Relaxed surfaces of CuCl (P63mc)

Miller indices refer to the conventional cell with roughly a = 3.8 Å, c = 6.2 Å. A slab's termination, or an adsorbate's site, needn't be the most stable one. Unless it was free, the lattice is the bulk crystal's, which may come from another functional.

A (21-30) slab (18 Cl and 18 Cu atoms), relaxed in r2SCAN+rVV10 with the first 12 atoms held:
36
Lattice="6.2492 0 0 0 9.8663 0 0 0 24.312" pbc="T T F"
Cu 0.03 8.457 10.732
Cl 2.307 8.457 10.732
Cu 3.155 6.343 11.139
Cl 5.431 6.343 11.139
Cu 0.03 2.114 11.953
Cl 2.307 2.114 11.953
Cu 3.155 0 12.359
Cl 5.431 0 12.359
Cu 0.03 5.638 13.173
Cl 2.307 5.638 13.173
Cu 3.155 3.524 13.58
Cl 5.431 3.524 13.58
Cl 2.124 7.817 6.527
Cl 4.947 5.841 7.522
Cu 0.3 7.525 7.835
Cu 2.592 6.327 8.129
Cl 1.949 1.257 8.381
Cu 2.466 8.832 8.501
Cl 5.111 9.112 8.714
Cu 0.196 5.362 9.064
Cu 6.081 1.143 9.339
Cu 3.405 2.202 9.705
Cl 2.244 4.77 9.667
Cl 5.366 3.12 10.056
Cl 2.242 8.861 14.256
Cl 5.369 7.21 14.645
Cu 0.281 9.779 14.607
Cu 2.957 0.972 14.973
Cu 3.32 6.618 15.248
Cl 1.986 2.868 15.598
Cu 5.591 3.149 15.811
Cl 5.073 0.857 15.931
Cu 5.716 5.654 16.183
Cu 3.425 4.455 16.477
Cl 1.822 6.139 16.79
Cl 5.248 4.163 17.785

A (21-30) slab (18 Cl and 18 Cu atoms), relaxed in r2SCAN+rVV10 with the first 16 atoms held:
36
Lattice="6.2492 0 0 0 9.8663 0 0 0 24.7189" pbc="T T F"
Cu 0.03 2.114 10.325
Cl 2.307 2.114 10.325
Cu 3.155 0 10.732
Cl 5.431 0 10.732
Cu 0.03 5.638 11.546
Cl 2.307 5.638 11.546
Cu 3.155 3.524 11.953
Cl 5.431 3.524 11.953
Cu 0.03 9.162 12.766
Cl 2.307 9.162 12.766
Cu 3.155 7.047 13.173
Cl 5.431 7.047 13.173
Cu 0.03 2.819 13.987
Cl 2.307 2.819 13.987
Cu 3.155 0.705 14.394
Cl 5.431 0.705 14.394
Cl 5.355 8.974 6.646
Cu 3.694 8.724 7.926
Cl 1.781 4.865 7.996
Cl 5.315 2.495 8.207
Cu 3.411 3.516 8.638
Cu 6.085 9.025 8.717
Cu 5.75 4.54 8.916
Cl 2.053 8.421 9.238
Cu 3.264 5.937 9.257
Cl 5.348 6.585 9.646
Cl 2.223 6.101 15.073
Cl 5.178 4.264 15.481
Cu 0.139 6.748 15.462
Cu 2.626 8.145 15.803
Cu 2.96 3.66 16.002
Cu 0.287 9.169 16.081
Cl 2.19 0.324 16.512
Cl 4.905 7.82 16.723
Cu 0.569 3.962 16.793
Cl 2.23 3.711 18.073

A (11-20) slab (14 Cl and 14 Cu atoms), relaxed in r2SCAN+rVV10 with the first 12 atoms held:
28
Lattice="6.2492 0 0 0 6.459 0 0 0 25.3273" pbc="T T F"
Cu 3.155 2.153 10.799
Cl 5.431 2.153 10.799
Cu 0.03 4.306 10.799
Cl 2.307 4.306 10.799
Cu 0.03 1.077 12.664
Cl 2.307 1.077 12.664
Cu 3.155 5.383 12.664
Cl 5.431 5.383 12.664
Cu 3.155 2.153 14.528
Cl 5.431 2.153 14.528
Cu 0.03 4.306 14.528
Cl 2.307 4.306 14.528
Cl 5.177 2.109 6.954
Cl 2.053 4.35 6.954
Cu 3.182 2.654 7.889
Cu 0.057 3.805 7.889
Cu 0.04 1.362 8.745
Cu 3.165 5.097 8.745
Cl 2.249 0.93 9.028
Cl 5.374 5.529 9.028
Cl 2.249 0.93 16.299
Cl 5.374 5.529 16.299
Cu 0.04 1.362 16.582
Cu 3.165 5.097 16.582
Cu 3.182 2.654 17.438
Cu 0.057 3.805 17.438
Cl 5.177 2.109 18.373
Cl 2.053 4.35 18.373

A (11-20) slab (14 Cl and 14 Cu atoms), relaxed in r2SCAN+rVV10 with the first 16 atoms held:
28
Lattice="6.2492 0 0 0 6.459 0 0 0 27.1919" pbc="T T F"
Cu 0.03 1.077 10.799
Cl 2.307 1.077 10.799
Cu 3.155 5.383 10.799
Cl 5.431 5.383 10.799
Cu 3.155 2.153 12.664
Cl 5.431 2.153 12.664
Cu 0.03 4.306 12.664
Cl 2.307 4.306 12.664
Cu 0.03 1.077 14.528
Cl 2.307 1.077 14.528
Cu 3.155 5.383 14.528
Cl 5.431 5.383 14.528
Cu 3.155 2.153 16.393
Cl 5.431 2.153 16.393
Cu 0.03 4.306 16.393
Cl 2.307 4.306 16.393
Cl 5.102 5.601 6.938
Cu 3.385 5.09 8.072
Cu 5.569 4.091 8.495
Cl 5.28 1.949 8.947
Cl 1.688 4.307 9.088
Cu 3.398 2.936 9.543
Cu 0.273 0.294 17.649
Cl 4.812 5.381 18.104
Cl 2.156 1.281 18.245
Cu 2.444 5.597 18.697
Cu 0.26 4.598 19.12
Cl 1.978 4.088 20.254

A (21-30) slab (28 Cl and 28 Cu atoms), relaxed in r2SCAN+rVV10 with the first 20 atoms held:
56
Lattice="6.2492 0 0 0 9.8663 0 0 0 30.4152" pbc="T T F"
Cu 3.155 0 12.359
Cl 5.431 0 12.359
Cu 0.03 5.638 13.173
Cl 2.307 5.638 13.173
Cu 3.155 3.524 13.58
Cl 5.431 3.524 13.58
Cu 0.03 9.162 14.394
Cl 2.307 9.162 14.394
Cu 3.155 7.047 14.801
Cl 5.431 7.047 14.801
Cu 0.03 2.819 15.614
Cl 2.307 2.819 15.614
Cu 3.155 0.705 16.021
Cl 5.431 0.705 16.021
Cu 0.03 6.343 16.835
Cl 2.307 6.343 16.835
Cu 3.155 4.228 17.242
Cl 5.431 4.228 17.242
Cu 0.03 0 18.056
Cl 2.307 0 18.056
Cl 1.812 8.026 6.704
Cl 4.662 5.943 7.592
Cu 6.21 7.612 7.942
Cl 1.993 1.484 8.229
Cu 2.299 6.484 8.221
Cl 4.73 9.306 8.733
Cu 1.935 9.051 8.769
Cu 6.169 5.406 9.138
Cu 0.035 1.006 9.157
Cl 2.03 4.81 9.662
Cu 3.088 2.491 9.894
Cl 5.264 3.031 9.859
Cu 6.168 8.585 10.345
Cl 2.145 8.394 10.942
Cu 3.122 6.259 11.037
Cl 5.358 6.455 11.2
Cu 6.169 2.085 11.7
Cl 2.224 2.101 11.995
Cl 5.348 7.765 18.42
Cu 3.045 7.781 18.715
Cl 2.234 3.411 19.215
Cu 6.247 3.607 19.378
Cl 5.269 1.472 19.473
Cu 3.043 1.281 20.07
Cu 6.213 7.375 20.521
Cl 2.14 6.835 20.556
Cl 5.155 5.056 20.753
Cu 3.044 4.46 21.277
Cu 3.159 8.861 21.258
Cu 5.06 0.815 21.646
Cl 1.605 0.56 21.682
Cu 5.424 3.382 22.194
Cl 5.117 8.382 22.186
Cu 3.085 2.254 22.473
Cl 1.538 3.924 22.823
Cl 4.937 1.841 23.711

A (11-20) slab (20 Cl and 20 Cu atoms), relaxed in r2SCAN+rVV10 with the first 16 atoms held:
40
Lattice="6.2492 0 0 0 6.459 0 0 0 30.921" pbc="T T F"
Cu 0.03 1.077 12.664
Cl 2.307 1.077 12.664
Cu 3.155 5.383 12.664
Cl 5.431 5.383 12.664
Cu 3.155 2.153 14.528
Cl 5.431 2.153 14.528
Cu 0.03 4.306 14.528
Cl 2.307 4.306 14.528
Cu 0.03 1.077 16.393
Cl 2.307 1.077 16.393
Cu 3.155 5.383 16.393
Cl 5.431 5.383 16.393
Cu 3.155 2.153 18.257
Cl 5.431 2.153 18.257
Cu 0.03 4.306 18.257
Cl 2.307 4.306 18.257
Cl 4.956 2.293 6.851
Cl 1.831 4.166 6.851
Cu 2.951 2.406 7.939
Cu 6.075 4.053 7.939
Cu 5.245 1.679 8.941
Cu 2.12 4.78 8.941
Cl 1.615 0.898 8.986
Cl 4.74 5.561 8.986
Cu 3.044 1.869 10.424
Cu 6.168 4.59 10.424
Cl 5.198 2.317 11.054
Cl 2.073 4.142 11.054
Cl 2.073 0.913 19.867
Cl 5.198 5.546 19.867
Cu 6.168 1.361 20.497
Cu 3.044 5.098 20.497
Cl 4.74 2.331 21.935
Cl 1.615 4.128 21.935
Cu 2.12 1.551 21.98
Cu 5.245 4.908 21.98
Cu 6.075 0.823 22.982
Cu 2.951 5.636 22.982
Cl 1.831 0.936 24.07
Cl 4.956 5.523 24.07

A (21-30) slab (28 Cl and 28 Cu atoms), relaxed in r2SCAN+rVV10 with the first 20 atoms held:
56
Lattice="6.2492 0 0 0 9.8663 0 0 0 30.822" pbc="T T F"
Cu 0.03 9.162 12.766
Cl 2.307 9.162 12.766
Cu 3.155 7.047 13.173
Cl 5.431 7.047 13.173
Cu 0.03 2.819 13.987
Cl 2.307 2.819 13.987
Cu 3.155 0.705 14.394
Cl 5.431 0.705 14.394
Cu 0.03 6.343 15.208
Cl 2.307 6.343 15.208
Cu 3.155 4.228 15.614
Cl 5.431 4.228 15.614
Cu 0.03 0 16.428
Cl 2.307 0 16.428
Cu 3.155 7.752 16.835
Cl 5.431 7.752 16.835
Cu 0.03 3.524 17.649
Cl 2.307 3.524 17.649
Cu 3.155 1.409 18.056
Cl 5.431 1.409 18.056
Cl 4.95 9.009 6.773
Cl 5.083 2.588 7.968
Cu 3.238 8.775 8.002
Cl 1.624 4.732 8.064
Cu 5.562 4.603 8.851
Cu 5.487 9.296 8.885
Cu 3.217 3.27 9.047
Cl 1.539 8.39 9.212
Cu 3.075 5.744 9.348
Cl 5.071 6.622 9.641
Cu 5.418 2.519 10.207
Cl 1.83 1.959 10.356
Cu 2.997 9.644 10.412
Cl 5.166 0.225 10.928
Cu 6.186 5.642 11.36
Cu 3.015 3.381 11.631
Cl 2.185 5.607 11.624
Cl 5.257 3.65 12.131
Cl 2.133 6.921 18.691
Cl 5.309 4.964 19.198
Cu 6.14 7.19 19.191
Cu 3.062 4.929 19.462
Cl 2.042 0.48 19.894
Cu 6.122 0.927 20.41
Cl 4.955 8.612 20.466
Cu 2.293 8.052 20.615
Cl 1.946 3.949 21.181
Cu 6.2 4.827 21.474
Cl 4.664 2.181 21.61
Cu 0.092 7.301 21.775
Cu 2.363 1.275 21.937
Cu 2.437 5.968 21.971
Cu 0.114 1.796 22.82
Cl 4.748 5.839 22.758
Cl 1.958 7.983 22.854
Cl 1.825 1.562 24.05

A (11-20) slab (20 Cl and 20 Cu atoms), relaxed in r2SCAN+rVV10 with the first 12 atoms held:
40
Lattice="6.2492 0 0 0 6.459 0 0 0 32.7855" pbc="T T F"
Cu 0.03 1.077 14.528
Cl 2.307 1.077 14.528
Cu 3.155 5.383 14.528
Cl 5.431 5.383 14.528
Cu 3.155 2.153 16.393
Cl 5.431 2.153 16.393
Cu 0.03 4.306 16.393
Cl 2.307 4.306 16.393
Cu 0.03 1.077 18.257
Cl 2.307 1.077 18.257
Cu 3.155 5.383 18.257
Cl 5.431 5.383 18.257
Cl 4.919 5.116 7.033
Cu 3.113 4.639 7.995
Cl 5.133 1.742 8.831
Cl 1.45 3.956 9.131
Cu 5.199 4.057 9.105
Cu 3.22 2.525 9.652
Cu 3.086 4.887 10.551
Cu 6.128 0.983 10.693
Cl 2.145 0.733 10.767
Cl 5.265 5.288 11.054
Cu 3.04 2.074 12.359
Cl 5.336 2.025 12.639
Cl 2.267 4.206 12.73
Cu 0.016 4.093 12.819
Cu 3.14 2.366 19.967
Cl 5.392 2.253 20.056
Cl 2.211 4.434 20.146
Cu 6.164 4.385 20.427
Cl 2.141 1.171 21.731
Cl 5.27 5.726 22.019
Cu 3.004 5.476 22.092
Cu 6.211 1.572 22.234
Cu 0.095 3.934 23.134
Cu 2.074 2.402 23.68
Cl 4.575 2.503 23.655
Cl 2.009 4.717 23.954
Cu 6.237 1.82 24.791
Cl 1.794 1.343 25.753

A (10-10) slab (10 Cl and 10 Cu atoms), relaxed in r2SCAN+rVV10:
20
Lattice="3.7291 0 0 0 6.2492 0 0 0 29.211" pbc="T T F"
Cl 0 5.312 6.856
Cu 0 3.555 8.017
Cu 0 5.76 9.056
Cl 0 1.906 9.347
Cu 1.865 3.269 9.924
Cl 1.865 5.461 10.465
Cl 1.865 2.447 12.333
Cu 1.865 0.213 12.627
Cu 0 3.242 13.425
Cl 0 5.535 13.614
Cl 0 2.41 15.597
Cu 0 0.117 15.786
Cu 1.865 3.338 16.584
Cl 1.865 5.571 16.878
Cl 1.865 2.337 18.746
Cu 1.865 0.144 19.287
Cl 0 5.03 19.864
Cu 0 2.636 20.155
Cu 0 0.43 21.194
Cl 0 2.187 22.355

A (10-10) slab (14 Cl and 14 Cu atoms), relaxed in r2SCAN+rVV10 with the first 8 atoms held:
28
Lattice="3.7291 0 0 0 6.2492 0 0 0 35.67" pbc="T T F"
Cu 0 0.03 15.682
Cl 0 2.307 15.682
Cu 1.865 3.155 16.759
Cl 1.865 5.431 16.759
Cu 1.865 0.03 18.912
Cl 1.865 2.307 18.912
Cu 0 3.155 19.988
Cl 0 5.431 19.988
Cl 0 5.154 6.842
Cu 0 3.414 8.03
Cu 0 5.647 9.027
Cl 0 1.774 9.372
Cu 1.865 3.114 9.973
Cl 1.865 5.321 10.434
Cl 1.865 2.314 12.374
Cu 1.865 0.072 12.577
Cu 0 3.075 13.5
Cl 0 5.382 13.557
Cl 0 2.258 22.113
Cu 0 6.2 22.17
Cu 1.865 3.197 23.093
Cl 1.865 5.439 23.296
Cl 1.865 2.196 25.236
Cu 1.865 6.239 25.698
Cl 0 4.899 26.298
Cu 0 2.523 26.643
Cu 0 0.29 27.64
Cl 0 2.029 28.828
